Ti4RhPd (P4/mmm)

Ti4RhPd was built from Ti4RhAg (P4/mmm; itself a constructed crystal) by replacing Ag by Pd.

Our DFT code relaxed the cell in r2SCAN, with our DFT code's soft PAW datasets, plane waves to 500 eV, Gaussian smearing of 0.1 eV. A copy was also relaxed with PBEsol (our DFT code).

Computing times, on virtual CPUs of a shared AMD EPYC server
Method | k-points | One run
r2SCAN (our DFT code) | 13×13×4 | 72 s on 1 CPU
PBEsol (our DFT code) | 13×13×4 | 32 s on 1 CPU
r2SCAN+SOC (our DFT code) | 13×13×4 | 81 s on 1 CPU
mBEEF (VASP) | 13×13×4 | not given
HSE06 (our DFT code) | 11×11×3 | 36 s on 4 CPUs
One run is the wall time to compute the 6-atom cell from scratch, at fixed geometry with those k-points, plus any analysis of its bands, orbitals and charges, which differs between methods.

The plasma energy is the unscreened one, from the bands' slopes on the Fermi surface, which was sampled on a fine grid of its own, and not on the k-mesh. It is not the plasmon's energy, which is shifted by transitions between bands. Among metals that have been measured, Drude fits to optical data mostly come within 10% of such values for simple and noble metals. They are up to about 40% lower for transition metals and their compounds, and lower still for strongly correlated ones. The mean over directions is a root mean square. The resistivity is only the part that phonons cause in a perfect, ordered crystal, by the Boltzmann equation with harmonic phonons and no thermal expansion. In tests, half of 74 compounds measured 1.1 to 2 times r2SCAN's value, or 1.2 to 2.1 times PBEsol's, in part from their defects. A quarter measured more, carbides often several times as much, and a few about a third less than was computed. The mean over directions is the inverse of the mean conductivity, and is near a polycrystal's value.

The crystal is tetragonal (P4/mmm). Its primitive cell in fractional coordinates:
a, b, c = 3.064, 3.064, 9.953 Å; α, β, γ = 90°, 90°, 90°
Ti 0 0 0.3331
Ti 0 0 0.6669
Ti 0.5 0.5 0.159
Ti 0.5 0.5 0.841
Rh 0 0 0
Pd 0.5 0.5 0.5

Property | r2SCAN | PBEsol
Formation energy (eV/atom) | −0.567 | −0.545
Volume per atom (Å³) | 15.57 | 15.20
Resistivity from phonons at 300 K (mean over directions), in μΩ cm | 22.7 | 22.9
Drude plasma energy (mean over directions), in eV | 3.83 | 3.82

It has no band gap in r2SCAN. It has none in HSE06 either.

At 0 K, r2SCAN finds no imaginary vibration in a supercell of 192 atoms.